Relaxed structures: F-43m AlP(111)B on Pmn21 Cu2MgSiSe4(010)

8 cells of AlP(111)B on 2 of Cu2MgSiSe4(010), with [10-1] along [100]; the film is strained by +2.5% and −2.9% in the plane and +0.2% along its normal. The learned potential PET-MAD placed the film on the substrate, for up to three pairs of terminations. DFT then relaxed up to 6 Å on each side of the interface, with the rest of the substrate held and the rest of the film rigid, and the same atoms of each slab alone.

The interface (56 Al, 32 Cu, 16 Mg, 56 P, 64 Se and 16 Si atoms), relaxed in r2SCAN+rVV10:
240
Lattice="0 7.916 0 -12.9898 0 0 0 0 60.48" pbc="T T F"
Se -12.236 1.826 6.9
Se -5.741 1.826 6.9
Se -12.236 6.089 6.901
Se -5.741 6.089 6.901
Cu -10.071 1.979 7.719
Cu -3.576 1.979 7.719
Cu -10.074 5.93 7.723
Cu -3.579 5.93 7.723
Se -8.787 7.913 7.868
Se -2.292 7.913 7.868
Si -12.964 0 8.06
Si -6.469 0 8.06
Mg -12.835 3.958 8.238
Mg -6.34 3.958 8.238
Se -8.974 3.956 8.345
Se -2.479 3.956 8.345
Se -12.277 0.002 10.268
Se -5.782 0.002 10.268
Mg -9.687 7.915 10.293
Mg -3.192 7.915 10.293
Si -9.695 3.958 10.518
Si -3.2 3.958 10.518
Se -11.981 3.958 10.65
Se -5.486 3.958 10.65
Cu -6.499 1.954 11.465
Cu -0.004 1.954 11.465
Cu -6.499 5.962 11.465
Cu -0.004 5.962 11.465
Se -8.885 2.12 11.602
Se -2.39 2.12 11.602
Se -8.885 5.796 11.602
Se -2.39 5.796 11.602
Se -12.132 1.838 13.736
Se -5.637 1.838 13.736
Se -12.132 6.078 13.736
Se -5.637 6.078 13.736
Cu -9.746 2.004 13.873
Cu -3.251 2.004 13.873
Cu -9.746 5.912 13.873
Cu -3.251 5.912 13.873
Se -8.732 0 14.724
Se -2.237 0 14.724
Si -12.933 0 14.854
Si -6.438 0 14.854
Mg -12.912 3.958 15.007
Mg -6.417 3.958 15.007
Se -8.998 3.958 15.062
Se -2.503 3.958 15.062
Se -12.245 0 17.039
Se -5.75 0 17.039
Mg -9.665 0 17.094
Mg -3.17 0 17.094
Si -9.686 3.958 17.247
Si -3.191 3.958 17.247
Se -11.98 3.958 17.377
Se -5.485 3.958 17.377
Cu -6.499 1.954 18.228
Cu -0.004 1.954 18.228
Cu -6.499 5.962 18.228
Cu -0.004 5.962 18.228
Se -8.885 2.12 18.365
Se -2.39 2.12 18.365
Se -8.885 5.796 18.365
Se -2.39 5.796 18.365
Se -12.132 1.838 20.499
Se -5.637 1.838 20.499
Se -12.132 6.078 20.499
Se -5.637 6.078 20.499
Cu -9.746 2.004 20.636
Cu -3.251 2.004 20.636
Cu -9.746 5.912 20.636
Cu -3.251 5.912 20.636
Se -8.732 0 21.487
Se -2.237 0 21.487
Si -12.933 0 21.617
Si -6.438 0 21.617
Mg -12.912 3.958 21.77
Se -8.998 3.958 21.825
Mg -6.417 3.958 21.77
Se -2.503 3.958 21.825
Se -12.245 0 23.802
Se -5.75 0 23.802
Mg -9.665 0 23.857
Mg -3.17 0 23.857
Si -9.686 3.958 24.01
Si -3.191 3.958 24.01
Se -11.98 3.958 24.14
Se -5.485 3.958 24.14
Cu -6.499 1.954 24.991
Cu -0.004 1.954 24.991
Cu -6.499 5.962 24.991
Cu -0.004 5.962 24.991
Se -8.885 2.12 25.128
Se -2.39 2.12 25.128
Se -8.885 5.796 25.128
Se -2.39 5.796 25.128
Se -12.169 1.822 27.304
Se -5.688 1.832 27.312
Se -12.183 6.087 27.312
Se -5.674 6.098 27.305
Cu -9.803 1.995 27.36
Cu -3.32 1.953 27.352
Cu -3.308 5.924 27.36
Cu -9.816 5.967 27.352
Se -8.753 0.016 28.158
Se -2.258 7.904 28.157
Se -2.55 3.935 28.409
Se -9.046 3.985 28.408
Si -12.972 0.004 28.47
Si -6.477 0 28.471
Mg -12.958 3.94 28.569
Mg -6.464 3.979 28.568
Mg -3.276 0.17 30.468
Mg -9.771 7.757 30.47
Si -3.183 3.886 30.587
Si -9.678 4.04 30.586
Se -5.834 0.023 30.714
Se -12.329 7.903 30.713
Se -5.477 3.875 30.94
Se -11.972 4.052 30.941
Se -8.887 2.076 31.48
Se -2.392 5.85 31.479
Se -2.278 2.16 31.703
Se -8.771 5.766 31.701
Cu -12.803 2.057 32.124
Cu -6.307 5.871 32.124
Cu -6.482 1.975 32.196
Cu -12.977 5.953 32.196
Al -10.561 2.048 33.291
Al -4.065 5.883 33.291
P -12.907 1.976 34.418
P -6.464 1.975 34.446
P -12.958 5.954 34.445
P -6.412 5.953 34.418
P -9.785 0.129 34.499
P -3.289 7.801 34.5
P -9.794 3.842 34.625
P -3.3 4.088 34.625
Al -2.232 1.985 35.054
Al -8.727 5.946 35.054
Al -5.467 0.05 35.368
Al -5.501 3.918 35.39
Al -11.995 4.011 35.39
Al -11.962 7.878 35.368
Al -8.583 1.964 35.473
Al -2.087 5.966 35.473
P -2.26 1.983 37.518
P -8.754 5.946 37.518
P -11.999 0.016 37.719
P -12.013 3.959 37.736
P -5.519 3.971 37.735
P -5.504 7.913 37.718
P -8.713 1.975 37.793
P -2.217 5.954 37.793
Al -1.218 0.053 38.488
Al -10.947 1.986 38.491
Al -4.444 1.983 38.465
Al -1.231 3.926 38.487
Al -7.726 4.003 38.487
Al -10.937 5.946 38.465
Al -4.452 5.943 38.491
Al -7.712 7.877 38.488
P -7.729 0.007 40.852
P -1.234 0.007 40.852
P -10.977 1.986 40.852
P -4.482 1.986 40.852
P -7.729 3.965 40.852
P -1.234 3.965 40.852
P -10.977 5.944 40.852
P -4.482 5.944 40.852
Al -9.93 0.007 41.645
Al -3.435 0.007 41.645
Al -6.683 1.986 41.645
Al -0.188 1.986 41.645
Al -9.93 3.965 41.645
Al -3.435 3.965 41.645
Al -6.683 5.944 41.645
Al -0.188 5.944 41.645
P -9.894 0.007 44.012
P -3.399 0.007 44.012
P -6.647 1.986 44.012
P -0.152 1.986 44.012
P -9.894 3.965 44.012
P -3.399 3.965 44.012
P -6.647 5.944 44.012
P -0.152 5.944 44.012
Al -12.095 0.007 44.805
Al -5.6 0.007 44.805
Al -8.848 1.986 44.805
Al -2.353 1.986 44.805
Al -12.095 3.965 44.805
Al -5.6 3.965 44.805
Al -8.848 5.944 44.805
Al -2.353 5.944 44.805
P -12.059 0.007 47.172
P -5.564 0.007 47.172
P -8.812 1.986 47.172
P -2.317 1.986 47.172
P -12.059 3.965 47.172
P -5.564 3.965 47.172
P -8.812 5.944 47.172
P -2.317 5.944 47.172
Al -7.765 0.007 47.965
Al -1.27 0.007 47.965
Al -11.013 1.986 47.965
Al -4.518 1.986 47.965
Al -7.765 3.965 47.965
Al -1.27 3.965 47.965
Al -11.013 5.944 47.965
Al -4.518 5.944 47.965
P -7.807 0.018 50.324
P -11.037 1.987 50.328
P -4.553 1.987 50.329
P -7.807 3.957 50.324
P -1.312 3.976 50.324
P -11.048 5.945 50.329
P -4.542 5.945 50.328
P -1.312 7.915 50.324
Al -0.27 1.988 51.056
Al -6.764 5.946 51.056
Al -10.005 0.013 51.167
Al -3.511 0.003 51.167
Al -6.769 1.987 51.164
Al -10.005 3.961 51.167
Al -3.51 3.971 51.167
Al -0.274 5.945 51.164
P -9.934 0.169 53.548
P -7.054 1.985 53.529
P -0.306 1.988 53.484
P -9.932 3.805 53.548
P -3.439 4.127 53.548
P -6.801 5.946 53.484
P -0.559 5.943 53.529
P -3.437 7.763 53.548
Al -5.684 0.152 53.606
Al -2.665 1.987 53.598
Al -5.686 3.822 53.606
Al -12.179 4.11 53.606
Al -9.16 5.945 53.598
Al -12.181 7.78 53.606

The strained slab of F-43m AlP(111)B alone (56 Al and 56 P atoms), relaxed in r2SCAN+rVV10:
112
Lattice="0 7.916 0 -12.9898 0 0 0 0 33.6" pbc="T T F"
Al -10.864 1.987 6.803
Al -4.369 5.944 6.803
P -6.491 1.985 7.537
P -12.985 5.943 7.538
P -9.811 0.124 7.684
P -12.966 1.985 7.72
P -9.811 3.848 7.685
P -3.316 4.082 7.685
P -6.472 5.943 7.72
P -3.316 7.806 7.686
Al -2.275 1.986 8.253
Al -8.771 5.945 8.253
Al -5.544 0.127 8.584
Al -8.538 1.985 8.6
Al -5.544 3.844 8.583
Al -12.039 4.085 8.584
Al -2.043 5.943 8.6
Al -12.038 7.802 8.584
P -2.273 1.984 10.7
P -8.767 5.942 10.7
P -11.999 0.006 10.927
P -5.504 0.003 10.926
P -8.737 1.983 10.933
P -11.999 3.961 10.927
P -5.505 3.964 10.926
P -2.242 5.941 10.933
Al -1.229 0.03 11.659
Al -10.953 1.983 11.673
Al -4.45 1.983 11.661
Al -1.229 3.937 11.659
Al -7.724 3.987 11.659
Al -10.944 5.941 11.661
Al -4.458 5.941 11.673
Al -7.724 7.895 11.659
P -7.738 0.001 14.031
P -1.243 0.001 14.031
P -10.986 1.98 14.031
P -4.491 1.98 14.031
P -7.738 3.959 14.031
P -1.243 3.959 14.031
P -10.986 5.938 14.031
P -4.491 5.938 14.031
Al -9.939 0.001 14.824
Al -3.444 0.001 14.824
Al -6.692 1.98 14.824
Al -0.197 1.98 14.824
Al -9.939 3.959 14.824
Al -3.444 3.959 14.824
Al -6.692 5.938 14.824
Al -0.197 5.938 14.824
P -9.903 0.001 17.191
P -3.408 0.001 17.191
P -6.656 1.98 17.191
P -0.161 1.98 17.191
P -9.903 3.959 17.191
P -3.408 3.959 17.191
P -6.656 5.938 17.191
P -0.161 5.938 17.191
Al -12.104 0.001 17.984
Al -5.609 0.001 17.984
Al -8.856 1.98 17.984
Al -2.361 1.98 17.984
Al -12.104 3.959 17.984
Al -5.609 3.959 17.984
Al -8.856 5.938 17.984
Al -2.361 5.938 17.984
P -12.068 0.001 20.351
P -5.573 0.001 20.351
P -8.821 1.98 20.351
P -2.326 1.98 20.351
P -12.068 3.959 20.351
P -5.573 3.959 20.351
P -8.821 5.938 20.351
P -2.326 5.938 20.351
Al -7.774 0.001 21.144
Al -1.279 0.001 21.144
Al -11.021 1.98 21.144
Al -4.527 1.98 21.144
Al -7.774 3.959 21.144
Al -1.279 3.959 21.144
Al -11.021 5.938 21.144
Al -4.527 5.938 21.144
P -7.815 0.011 23.503
P -11.046 1.98 23.507
P -4.562 1.98 23.508
P -7.816 3.95 23.503
P -1.321 3.969 23.503
P -11.057 5.938 23.508
P -4.551 5.938 23.507
P -1.321 7.908 23.503
Al -0.278 1.981 24.235
Al -6.773 5.939 24.235
Al -10.014 0.006 24.347
Al -6.778 1.981 24.343
Al -10.014 3.955 24.346
Al -3.519 3.964 24.347
Al -0.283 5.939 24.343
Al -3.519 7.913 24.346
P -9.943 0.162 26.727
P -7.063 1.979 26.708
P -0.315 1.982 26.663
P -9.941 3.798 26.727
P -3.448 4.12 26.727
P -6.81 5.939 26.663
P -0.568 5.937 26.708
P -3.446 7.756 26.727
Al -5.693 0.145 26.785
Al -2.674 1.98 26.777
Al -5.695 3.816 26.785
Al -12.188 4.103 26.785
Al -9.169 5.938 26.777
Al -12.19 7.774 26.785

The interface (56 Al, 32 Cu, 16 Mg, 56 P, 64 Se and 16 Si atoms), relaxed in r2SCAN+rVV10:
240
Lattice="0 7.916 0 -12.9898 0 0 0 0 64" pbc="T T F"
Se -12.236 1.826 7.603
Se -5.741 1.826 7.603
Se -12.236 6.089 7.604
Se -5.741 6.089 7.604
Cu -10.071 1.979 8.422
Cu -3.576 1.979 8.422
Cu -10.074 5.93 8.426
Cu -3.579 5.93 8.426
Se -8.787 7.913 8.572
Se -2.292 7.913 8.572
Si -12.964 0 8.763
Si -6.469 0 8.763
Mg -12.835 3.958 8.941
Mg -6.34 3.958 8.941
Se -8.974 3.956 9.048
Se -2.479 3.956 9.048
Se -12.277 0.002 10.972
Se -5.782 0.002 10.972
Mg -9.687 7.915 10.997
Mg -3.192 7.915 10.997
Si -9.695 3.958 11.221
Si -3.2 3.958 11.221
Se -11.981 3.958 11.354
Se -5.486 3.958 11.354
Cu -6.499 1.954 12.169
Cu -0.004 1.954 12.169
Cu -6.499 5.962 12.169
Cu -0.004 5.962 12.169
Se -8.885 2.12 12.306
Se -2.39 2.12 12.306
Se -8.885 5.796 12.306
Se -2.39 5.796 12.306
Se -12.132 1.838 14.44
Se -5.637 1.838 14.44
Se -12.132 6.078 14.44
Se -5.637 6.078 14.44
Cu -9.746 2.004 14.577
Cu -3.251 2.004 14.577
Cu -9.746 5.912 14.577
Cu -3.251 5.912 14.577
Se -8.732 0 15.428
Se -2.237 0 15.428
Si -12.933 0 15.558
Si -6.438 0 15.558
Mg -12.912 3.958 15.711
Mg -6.417 3.958 15.711
Se -8.998 3.958 15.766
Se -2.503 3.958 15.766
Se -12.245 0 17.743
Se -5.75 0 17.743
Mg -9.665 0 17.798
Mg -3.17 0 17.798
Si -9.686 3.958 17.951
Si -3.191 3.958 17.951
Se -11.98 3.958 18.081
Se -5.485 3.958 18.081
Cu -6.499 1.954 18.932
Cu -0.004 1.954 18.932
Cu -6.499 5.962 18.932
Cu -0.004 5.962 18.932
Se -8.885 2.12 19.069
Se -2.39 2.12 19.069
Se -8.885 5.796 19.069
Se -2.39 5.796 19.069
Se -12.132 1.838 21.203
Se -5.637 1.838 21.203
Se -12.132 6.078 21.203
Se -5.637 6.078 21.203
Cu -9.746 2.004 21.34
Cu -3.251 2.004 21.34
Cu -9.746 5.912 21.34
Cu -3.251 5.912 21.34
Se -8.732 0 22.191
Se -2.237 0 22.191
Si -12.933 0 22.321
Si -6.438 0 22.321
Mg -12.912 3.958 22.474
Se -8.998 3.958 22.528
Mg -6.417 3.958 22.474
Se -2.503 3.958 22.528
Se -12.245 0 24.506
Se -5.75 0 24.506
Mg -9.665 0 24.561
Mg -3.17 0 24.561
Si -9.686 3.958 24.713
Si -3.191 3.958 24.713
Se -11.98 3.958 24.843
Se -5.485 3.958 24.843
Cu -6.499 1.954 25.694
Cu -0.004 1.954 25.694
Cu -6.499 5.962 25.694
Cu -0.004 5.962 25.694
Se -8.885 2.12 25.831
Se -2.39 2.12 25.831
Se -8.885 5.796 25.831
Se -2.39 5.796 25.831
Se -12.129 1.828 27.965
Se -5.678 1.81 27.99
Se -12.128 6.082 27.965
Se -5.678 6.1 27.991
Cu -9.748 1.955 28.093
Cu -3.3 1.993 28.081
Cu -3.3 5.918 28.081
Cu -9.747 5.954 28.094
Se -2.212 7.914 28.803
Si -12.921 7.913 29.108
Se -8.789 7.913 29.063
Mg -12.959 3.955 29.204
Se -9.006 3.954 29.176
Mg -6.431 3.955 29.244
Se -2.546 3.956 29.186
Si -6.495 7.913 29.16
Mg -3.238 7.913 31.118
Se -12.253 7.913 31.314
Si -9.664 3.956 31.366
Si -3.161 3.955 31.403
Se -5.813 7.914 31.361
Se -11.971 3.955 31.539
Mg -9.66 7.914 31.524
Se -5.465 3.954 31.589
Se -2.373 2.051 32.364
Se -2.374 5.859 32.365
Cu -12.947 1.992 32.56
Cu -6.493 2.022 32.606
Se -8.925 2.209 32.577
Se -8.923 5.702 32.575
Cu -12.949 5.918 32.561
Cu -6.491 5.888 32.605
P -6.143 1.894 34.844
P -12.661 2.016 34.808
P -12.66 5.889 34.809
P -6.144 6.011 34.844
P -2.857 3.953 34.948
P -9.317 7.912 34.865
Al -10.627 1.582 35.819
Al -6.737 3.952 35.791
Al -0.697 3.953 35.795
Al -10.627 6.325 35.818
Al -7.198 7.911 35.824
Al -0.242 7.911 35.822
Al -4.162 2.388 35.911
Al -4.164 5.517 35.911
P -10.428 2 38.137
P -7.21 3.952 38.114
P -10.429 5.903 38.136
P -0.713 7.91 38.135
P -3.934 1.937 38.194
P -0.68 3.952 38.163
P -3.936 5.967 38.195
P -7.191 7.91 38.182
Al -8.223 1.966 38.945
Al -4.987 3.951 38.946
Al -8.223 5.938 38.945
Al -1.718 5.915 38.95
Al -11.472 7.91 38.938
Al -1.717 1.988 38.95
Al -11.487 3.952 38.958
Al -5.008 7.911 38.977
P -8.2 1.973 41.321
P -1.706 1.973 41.321
P -11.448 3.952 41.321
P -4.953 3.952 41.321
P -8.2 5.931 41.321
P -1.706 5.931 41.321
P -11.448 7.91 41.321
P -4.953 7.91 41.321
Al -12.495 1.973 42.114
Al -6 1.973 42.114
Al -9.247 3.952 42.114
Al -2.752 3.952 42.114
Al -12.495 5.931 42.114
Al -6 5.931 42.114
Al -9.247 7.91 42.114
Al -2.752 7.91 42.114
P -12.53 1.973 44.481
P -6.036 1.973 44.481
P -9.283 3.952 44.481
P -2.788 3.952 44.481
P -12.53 5.931 44.481
P -6.036 5.931 44.481
P -9.283 7.91 44.481
P -2.788 7.91 44.481
Al -10.33 1.973 45.274
Al -3.835 1.973 45.274
Al -7.082 3.952 45.274
Al -0.587 3.952 45.274
Al -10.33 5.931 45.274
Al -3.835 5.931 45.274
Al -7.082 7.91 45.274
Al -0.587 7.91 45.274
P -10.366 1.973 47.641
P -3.871 1.973 47.641
P -7.118 3.952 47.641
P -0.623 3.952 47.641
P -10.366 5.931 47.641
P -3.871 5.931 47.641
P -7.118 7.91 47.641
P -0.623 7.91 47.641
Al -8.165 1.973 48.434
Al -1.67 1.973 48.434
Al -11.412 3.952 48.434
Al -4.917 3.952 48.434
Al -8.165 5.931 48.434
Al -1.67 5.931 48.434
Al -11.412 7.91 48.434
Al -4.917 7.91 48.434
P -8.2 1.973 50.801
P -1.706 1.973 50.801
P -11.448 3.952 50.801
P -4.953 3.952 50.801
P -8.2 5.931 50.801
P -1.706 5.931 50.801
P -11.448 7.91 50.801
P -4.953 7.91 50.801
Al -5.981 1.974 51.496
Al -2.749 3.949 51.504
Al -9.243 3.956 51.502
Al -12.476 5.932 51.496
Al -9.243 7.907 51.504
Al -2.748 7.914 51.502
Al -12.496 1.974 51.818
Al -6.001 5.932 51.818
P -9.208 0.017 53.839
P -5.96 1.972 53.831
P -9.204 3.932 53.838
P -2.713 3.975 53.839
P -12.455 5.93 53.831
P -2.709 7.89 53.838
Al -3.732 1.973 54.09
Al -10.227 5.931 54.09
P -12.466 1.97 54.464
P -5.971 5.928 54.464
Al -7.143 0.244 54.933
Al -10.027 1.973 54.927
Al -7.142 3.697 54.934
Al -0.648 4.202 54.933
Al -3.532 5.931 54.927
Al -0.647 7.655 54.934
P -8.104 1.969 56.419
P -1.609 5.927 56.419

The strained slab of F-43m AlP(111)B alone (56 Al and 56 P atoms), relaxed in r2SCAN+rVV10:
112
Lattice="0 7.916 0 -12.9898 0 0 0 0 35.84" pbc="T T F"
P -2.842 3.95 7.122
P -9.337 7.907 7.121
P -6.203 1.934 7.16
P -12.698 2.008 7.161
P -12.697 5.892 7.16
P -6.203 5.966 7.161
Al -10.691 1.52 8.14
Al -4.196 2.421 8.141
Al -6.761 3.95 8.139
Al -0.712 3.95 8.136
Al -4.196 5.478 8.141
Al -10.691 6.379 8.14
Al -7.208 7.908 8.136
Al -0.266 7.907 8.139
P -3.914 1.942 10.44
P -10.41 1.999 10.439
P -10.409 5.9 10.439
P -3.914 5.957 10.44
P -7.222 3.949 10.455
P -0.689 3.95 10.494
P -7.184 7.908 10.494
P -0.727 7.908 10.455
Al -4.977 3.95 11.238
Al -11.472 7.907 11.238
Al -8.213 1.952 11.259
Al -1.717 1.988 11.259
Al -11.486 3.95 11.254
Al -8.212 5.946 11.259
Al -1.717 5.911 11.259
Al -4.991 7.908 11.254
P -8.189 1.969 13.622
P -1.694 1.969 13.622
P -11.437 3.948 13.622
P -4.942 3.948 13.622
P -8.189 5.927 13.622
P -1.694 5.927 13.622
P -11.437 7.906 13.622
P -4.942 7.906 13.622
Al -12.483 1.97 14.415
Al -5.988 1.97 14.415
Al -9.236 3.949 14.415
Al -2.741 3.949 14.415
Al -12.483 5.928 14.415
Al -5.988 5.928 14.415
Al -9.236 7.906 14.415
Al -2.741 7.906 14.415
P -12.519 1.969 16.782
P -6.024 1.969 16.782
P -9.272 3.948 16.782
P -2.777 3.948 16.782
P -12.519 5.927 16.782
P -6.024 5.927 16.782
P -9.272 7.906 16.782
P -2.777 7.906 16.782
Al -10.318 1.97 17.575
Al -3.823 1.97 17.575
Al -7.071 3.949 17.575
Al -0.576 3.949 17.575
Al -10.318 5.928 17.575
Al -3.823 5.928 17.575
Al -7.071 7.906 17.575
Al -0.576 7.906 17.575
P -10.354 1.969 19.942
P -3.859 1.969 19.942
P -7.107 3.948 19.942
P -0.612 3.948 19.942
P -10.354 5.927 19.942
P -3.859 5.927 19.942
P -7.107 7.906 19.942
P -0.612 7.906 19.942
Al -8.153 1.97 20.735
Al -1.658 1.97 20.735
Al -11.401 3.949 20.735
Al -4.906 3.949 20.735
Al -8.153 5.928 20.735
Al -1.658 5.928 20.735
Al -11.401 7.906 20.735
Al -4.906 7.906 20.735
P -8.189 1.969 23.102
P -1.694 1.969 23.102
P -11.437 3.948 23.102
P -4.942 3.948 23.102
P -8.189 5.927 23.102
P -1.694 5.927 23.102
P -11.437 7.906 23.102
P -4.942 7.906 23.102
Al -5.97 1.97 23.797
Al -2.737 3.945 23.805
Al -9.231 3.952 23.802
Al -12.464 5.928 23.797
Al -9.232 7.903 23.805
Al -2.736 7.91 23.802
Al -12.485 1.97 24.118
Al -5.99 5.928 24.118
P -9.197 0.013 26.14
P -5.949 1.968 26.132
P -9.192 3.928 26.138
P -2.702 3.971 26.14
P -12.444 5.926 26.132
P -2.697 7.886 26.138
Al -3.721 1.969 26.391
Al -10.216 5.927 26.391
P -12.454 1.966 26.765
P -5.96 5.924 26.765
Al -7.132 0.24 27.234
Al -10.016 1.969 27.228
Al -7.131 3.693 27.235
Al -0.637 4.198 27.234
Al -3.521 5.927 27.228
Al -0.636 7.651 27.235
P -8.093 1.965 28.72
P -1.598 5.923 28.72
